Relaxed surfaces of Ir9O (Pmmn)

Miller indices refer to the conventional cell with roughly a = 2.7 Å, b = 3.8 Å, c = 27.5 Å. A slab's termination, or an adsorbate's site, needn't be the most stable one. Unless it was free, the lattice is the bulk crystal's, which may come from another functional.

A (001) slab (18 Ir and 2 O atoms), relaxed in r2SCAN:
20
Lattice="2.7056 0 0 0 3.8421 0 0 0 40.1594" pbc="T T F"
O 2.029 0.961 7.163
Ir 0.676 0.961 8.536
Ir 2.029 2.882 9.896
Ir 0.676 0.961 11.204
Ir 2.029 2.882 12.616
Ir 0.676 0.961 13.96
Ir 2.029 2.882 15.307
Ir 0.676 0.961 16.685
Ir 2.029 2.882 18.038
Ir 0.676 0.961 19.394
Ir 2.029 2.882 20.765
Ir 0.676 0.961 22.121
Ir 2.029 2.882 23.475
Ir 0.676 0.961 24.852
Ir 2.029 2.882 26.2
Ir 0.676 0.961 27.543
Ir 2.029 2.882 28.955
Ir 0.676 0.961 30.264
Ir 2.029 2.882 31.624
O 0.676 2.882 32.997

A (001) slab with H added as an adsorbate (1 H, 72 Ir and 8 O atoms), relaxed in r2SCAN with the first 40 atoms held:
81
Lattice="5.4113 3.8421 0 -5.4113 3.8421 0 0 0 40.1594" pbc="T T F"
O -0.676 0.961 5.913
O -3.382 4.803 5.913
O -0.676 4.803 5.913
O 2.029 4.803 5.913
Ir 0.676 0.961 7.286
Ir -2.029 4.803 7.286
Ir 0.676 4.803 7.286
Ir 3.382 4.803 7.286
Ir -3.382 2.882 8.646
Ir -0.676 2.882 8.646
Ir 2.029 2.882 8.646
Ir -0.676 6.724 8.646
Ir 0.676 0.961 9.954
Ir -2.029 4.803 9.954
Ir 0.676 4.803 9.954
Ir 3.382 4.803 9.954
Ir -3.382 2.882 11.366
Ir -0.676 2.882 11.366
Ir 2.029 2.882 11.366
Ir -0.676 6.724 11.366
Ir 0.676 0.961 12.71
Ir -2.029 4.803 12.71
Ir 0.676 4.803 12.71
Ir 3.382 4.803 12.71
Ir -3.382 2.882 14.057
Ir -0.676 2.882 14.057
Ir 2.029 2.882 14.057
Ir -0.676 6.724 14.057
Ir 0.676 0.961 15.435
Ir -2.029 4.803 15.435
Ir 0.676 4.803 15.435
Ir 3.382 4.803 15.435
Ir -3.382 2.882 16.788
Ir -0.676 2.882 16.788
Ir 2.029 2.882 16.788
Ir -0.676 6.724 16.788
Ir 0.676 0.961 18.144
Ir -2.029 4.803 18.144
Ir 0.676 4.803 18.144
Ir 3.382 4.803 18.144
Ir -3.383 2.881 19.514
Ir -0.676 2.881 19.514
Ir 2.03 2.882 19.514
Ir -0.677 6.724 19.514
Ir 0.677 0.96 20.874
Ir -2.029 4.803 20.876
Ir 0.676 4.802 20.874
Ir 3.382 4.802 20.874
Ir -3.381 2.88 22.227
Ir -0.677 2.88 22.227
Ir 2.029 2.883 22.23
Ir -0.677 6.725 22.23
Ir 0.677 0.962 23.6
Ir -2.029 4.803 23.604
Ir 0.676 4.804 23.6
Ir 3.382 4.802 23.605
Ir -3.382 2.882 24.953
Ir -0.676 2.882 24.953
Ir 2.03 2.879 24.957
Ir -0.677 6.721 24.957
Ir 0.673 0.963 26.289
Ir -2.029 4.798 26.299
Ir 0.68 4.805 26.289
Ir 3.382 4.801 26.291
Ir -3.377 2.893 27.713
Ir -0.681 2.893 27.713
Ir 2.028 2.873 27.713
Ir -0.675 6.715 27.713
Ir 0.68 0.97 28.994
Ir 0.673 4.813 28.994
Ir 3.382 4.789 28.994
Ir -2.029 4.812 29.065
Ir -3.376 2.837 30.369
Ir -0.683 2.837 30.369
Ir 2.036 2.906 30.382
Ir -0.683 6.748 30.382
O 0.691 2.806 31.721
O 0.661 6.648 31.721
O -2.029 2.658 31.761
O 3.382 3.35 31.909
H 3.382 4.311 32.087

A (001) slab with H added as an adsorbate (1 H, 72 Ir and 8 O atoms), relaxed in r2SCAN with the first 40 atoms held:
81
Lattice="5.4113 3.8421 0 -5.4113 3.8421 0 0 0 40.1594" pbc="T T F"
O -0.676 0.961 5.913
O -3.382 4.803 5.913
O -0.676 4.803 5.913
O 2.029 4.803 5.913
Ir 0.676 0.961 7.286
Ir -2.029 4.803 7.286
Ir 0.676 4.803 7.286
Ir 3.382 4.803 7.286
Ir -3.382 2.882 8.646
Ir -0.676 2.882 8.646
Ir 2.029 2.882 8.646
Ir -0.676 6.724 8.646
Ir 0.676 0.961 9.954
Ir -2.029 4.803 9.954
Ir 0.676 4.803 9.954
Ir 3.382 4.803 9.954
Ir -3.382 2.882 11.366
Ir -0.676 2.882 11.366
Ir 2.029 2.882 11.366
Ir -0.676 6.724 11.366
Ir 0.676 0.961 12.71
Ir -2.029 4.803 12.71
Ir 0.676 4.803 12.71
Ir 3.382 4.803 12.71
Ir -3.382 2.882 14.057
Ir -0.676 2.882 14.057
Ir 2.029 2.882 14.057
Ir -0.676 6.724 14.057
Ir 0.676 0.961 15.435
Ir -2.029 4.803 15.435
Ir 0.676 4.803 15.435
Ir 3.382 4.803 15.435
Ir -3.382 2.882 16.788
Ir -0.676 2.882 16.788
Ir 2.029 2.882 16.788
Ir -0.676 6.724 16.788
Ir 0.676 0.961 18.144
Ir -2.029 4.803 18.144
Ir 0.676 4.803 18.144
Ir 3.382 4.803 18.144
Ir -3.382 2.882 19.514
Ir -0.676 2.882 19.513
Ir 2.029 2.882 19.513
Ir -0.677 6.724 19.514
Ir 0.676 0.961 20.876
Ir -2.029 4.803 20.874
Ir 0.676 4.802 20.876
Ir 3.382 4.803 20.874
Ir -3.382 2.882 22.227
Ir -0.676 2.882 22.228
Ir 2.029 2.882 22.228
Ir -0.677 6.724 22.227
Ir 0.676 0.961 23.605
Ir -2.029 4.803 23.601
Ir 0.676 4.802 23.605
Ir 3.382 4.803 23.601
Ir -3.382 2.882 24.953
Ir -0.676 2.882 24.959
Ir 2.028 2.882 24.959
Ir -0.677 6.724 24.953
Ir 0.676 0.96 26.295
Ir -2.029 4.803 26.288
Ir 0.676 4.803 26.295
Ir 3.382 4.803 26.288
Ir -3.391 2.882 27.715
Ir -0.683 2.882 27.719
Ir 2.035 2.882 27.719
Ir -0.667 6.724 27.715
Ir 0.676 0.984 29.033
Ir -2.029 4.803 28.995
Ir 0.676 4.78 29.033
Ir 3.382 4.803 28.995
Ir -3.401 2.882 30.371
Ir -0.721 2.882 30.377
Ir 2.074 2.882 30.377
Ir -0.657 6.724 30.371
O -2.04 2.882 31.741
O 3.393 2.882 31.741
O 0.676 6.724 31.761
O 0.676 2.882 31.85
H 0.676 2.882 32.812

A (001) slab with CH3 added as an adsorbate (1 C, 3 H, 72 Ir and 8 O atoms), relaxed in r2SCAN with the first 40 atoms held:
84
Lattice="5.4113 3.8421 0 -5.4113 3.8421 0 0 0 40.1594" pbc="T T F"
O -0.676 0.961 5.913
O -3.382 4.803 5.913
O -0.676 4.803 5.913
O 2.029 4.803 5.913
Ir 0.676 0.961 7.286
Ir -2.029 4.803 7.286
Ir 0.676 4.803 7.286
Ir 3.382 4.803 7.286
Ir -3.382 2.882 8.646
Ir -0.676 2.882 8.646
Ir 2.029 2.882 8.646
Ir -0.676 6.724 8.646
Ir 0.676 0.961 9.954
Ir -2.029 4.803 9.954
Ir 0.676 4.803 9.954
Ir 3.382 4.803 9.954
Ir -3.382 2.882 11.366
Ir -0.676 2.882 11.366
Ir 2.029 2.882 11.366
Ir -0.676 6.724 11.366
Ir 0.676 0.961 12.71
Ir -2.029 4.803 12.71
Ir 0.676 4.803 12.71
Ir 3.382 4.803 12.71
Ir -3.382 2.882 14.057
Ir -0.676 2.882 14.057
Ir 2.029 2.882 14.057
Ir -0.676 6.724 14.057
Ir 0.676 0.961 15.435
Ir -2.029 4.803 15.435
Ir 0.676 4.803 15.435
Ir 3.382 4.803 15.435
Ir -3.382 2.882 16.788
Ir -0.676 2.882 16.788
Ir 2.029 2.882 16.788
Ir -0.676 6.724 16.788
Ir 0.676 0.961 18.144
Ir -2.029 4.803 18.144
Ir 0.676 4.803 18.144
Ir 3.382 4.803 18.144
Ir -3.382 2.882 19.514
Ir -0.676 2.882 19.514
Ir 2.03 2.882 19.514
Ir -0.677 6.724 19.514
Ir 0.677 0.96 20.873
Ir -2.029 4.803 20.875
Ir 0.676 4.803 20.873
Ir 3.382 4.802 20.875
Ir -3.381 2.881 22.227
Ir -0.676 2.881 22.227
Ir 2.03 2.882 22.229
Ir -0.676 6.724 22.229
Ir 0.677 0.962 23.6
Ir -2.029 4.802 23.605
Ir 0.677 4.805 23.6
Ir 3.383 4.801 23.605
Ir -3.382 2.882 24.954
Ir -0.675 2.882 24.954
Ir 2.03 2.881 24.955
Ir -0.676 6.724 24.955
Ir 0.676 0.964 26.289
Ir -2.029 4.798 26.296
Ir 0.678 4.806 26.289
Ir 3.383 4.799 26.295
Ir -3.375 2.884 27.715
Ir -0.682 2.884 27.714
Ir 2.029 2.882 27.717
Ir -0.674 6.723 27.716
Ir 0.679 0.968 28.991
Ir -2.028 4.812 29.035
Ir 0.676 4.811 28.991
Ir 3.383 4.784 29.028
Ir -3.375 2.873 30.372
Ir -0.683 2.873 30.372
Ir 2.024 2.879 30.379
Ir -0.669 6.721 30.378
O 0.69 2.767 31.734
O 0.663 6.61 31.734
O -2.029 2.959 31.759
O 3.384 3.223 31.897
H -2.026 5.184 32.83
C 3.385 2.403 33.079
H 2.49 2.663 33.643
H -1.131 6.504 33.641

A (001) slab (72 Ir and 8 O atoms), relaxed in r2SCAN with the first 40 atoms held:
80
Lattice="5.4113 3.8421 0 -5.4113 3.8421 0 0 0 40.1594" pbc="T T F"
O -0.676 0.961 5.913
O -3.382 4.803 5.913
O -0.676 4.803 5.913
O 2.029 4.803 5.913
Ir 0.676 0.961 7.286
Ir -2.029 4.803 7.286
Ir 0.676 4.803 7.286
Ir 3.382 4.803 7.286
Ir -3.382 2.882 8.646
Ir -0.676 2.882 8.646
Ir 2.029 2.882 8.646
Ir -0.676 6.724 8.646
Ir 0.676 0.961 9.954
Ir -2.029 4.803 9.954
Ir 0.676 4.803 9.954
Ir 3.382 4.803 9.954
Ir -3.382 2.882 11.366
Ir -0.676 2.882 11.366
Ir 2.029 2.882 11.366
Ir -0.676 6.724 11.366
Ir 0.676 0.961 12.71
Ir -2.029 4.803 12.71
Ir 0.676 4.803 12.71
Ir 3.382 4.803 12.71
Ir -3.382 2.882 14.057
Ir -0.676 2.882 14.057
Ir 2.029 2.882 14.057
Ir -0.676 6.724 14.057
Ir 0.676 0.961 15.435
Ir -2.029 4.803 15.435
Ir 0.676 4.803 15.435
Ir 3.382 4.803 15.435
Ir -3.382 2.882 16.788
Ir -0.676 2.882 16.788
Ir 2.029 2.882 16.788
Ir -0.676 6.724 16.788
Ir 0.676 0.961 18.144
Ir -2.029 4.803 18.144
Ir 0.676 4.803 18.144
Ir 3.382 4.803 18.144
Ir -3.382 2.881 19.513
Ir -0.676 2.881 19.513
Ir 2.029 2.881 19.513
Ir -0.676 6.723 19.513
Ir 0.676 0.959 20.874
Ir -2.029 4.801 20.874
Ir 0.676 4.801 20.874
Ir 3.382 4.801 20.874
Ir -3.382 2.879 22.226
Ir -0.677 2.879 22.226
Ir 2.029 2.879 22.226
Ir -0.677 6.721 22.226
Ir 0.676 0.957 23.6
Ir -2.029 4.799 23.6
Ir 0.676 4.799 23.6
Ir 3.382 4.799 23.6
Ir -3.382 2.878 24.951
Ir -0.677 2.878 24.951
Ir 2.029 2.878 24.952
Ir -0.677 6.72 24.951
Ir 0.675 0.956 26.292
Ir -2.03 4.798 26.292
Ir 0.677 4.798 26.292
Ir 3.382 4.798 26.291
Ir -3.382 2.877 27.708
Ir -0.677 2.877 27.708
Ir 2.029 2.875 27.708
Ir -0.676 6.717 27.708
Ir 0.675 0.954 29.014
Ir -2.03 4.797 29.016
Ir 0.677 4.796 29.014
Ir 3.382 4.797 29.012
Ir -3.382 2.873 30.374
Ir -0.677 2.873 30.374
Ir 2.028 2.879 30.374
Ir -0.676 6.721 30.374
O -2.029 2.861 31.748
O 0.676 2.88 31.748
O 3.382 2.891 31.747
O 0.677 6.722 31.748
